Relaxed structures from a DFT study of the gas-phase reaction Ru(C2H5)Cp(CO) + SiH3OH → RuH(OSiH3)(C2H5)Cp(CO); second reactant: a molecular model of a lone silanol, in its smallest model, surface modeled: silica

They can include metastable forms and fragments. Learned potentials proposed many of the starting structures.

A free molecule (8 C, 14 H, 2 O, 1 Ru and 1 Si atoms, singlet), relaxed in ωB97X-D3(BJ):
26
pbc="F F F"
Ru -0.197 0.372 0.123
C -0.009 -0.714 -1.732
H 0.163 -1.736 -1.374
H -1.01 -0.711 -2.18
C 1.055 -0.257 -2.718
H 2.074 -0.332 -2.307
H 0.908 0.785 -3.046
H 1.028 -0.886 -3.625
C 1.841 -0.52 0.556
H 2.291 -1.309 -0.044
C 1.919 0.889 0.295
H 2.48 1.364 -0.508
C 1.173 1.56 1.315
H 1.063 2.638 1.426
C 0.626 0.56 2.191
H -0.001 0.737 3.063
C 1.048 -0.712 1.715
H 0.739 -1.673 2.123
C -0.832 1.593 -1.107
O -1.207 2.367 -1.862
H -1.412 1.143 0.771
O -1.635 -1.081 0.197
Si -2.739 -1.025 1.372
H -3.629 0.177 1.297
H -3.605 -2.239 1.314
H -2.133 -0.988 2.746

The reactants' complex (8 C, 14 H, 2 O, 1 Ru and 1 Si atoms, singlet), relaxed in ωB97X-D3(BJ):
26
pbc="F F F"
Ru 0.873 -0.023 0.582
C 0.65 0.798 -1.323
H 0.334 1.841 -1.441
H 0.131 0.135 -2.027
C 2.112 0.581 -1.208
H 2.531 -0.227 -1.821
H 2.736 1.483 -1.268
H 2.471 0.237 -0.071
C -0.688 -1.595 0.462
H -1.492 -1.569 -0.272
C 0.587 -2.207 0.294
H 0.919 -2.766 -0.58
C 1.341 -1.999 1.505
H 2.349 -2.362 1.702
C 0.537 -1.255 2.402
H 0.818 -0.938 3.406
C -0.717 -0.973 1.747
H -1.562 -0.434 2.173
C 0.925 1.66 1.383
O 0.934 2.671 1.931
O -2.305 1.311 -0.025
H -1.364 1.092 0.103
Si -2.88 1.171 -1.557
H -2.685 -0.208 -2.095
H -4.333 1.462 -1.5
H -2.223 2.114 -2.503
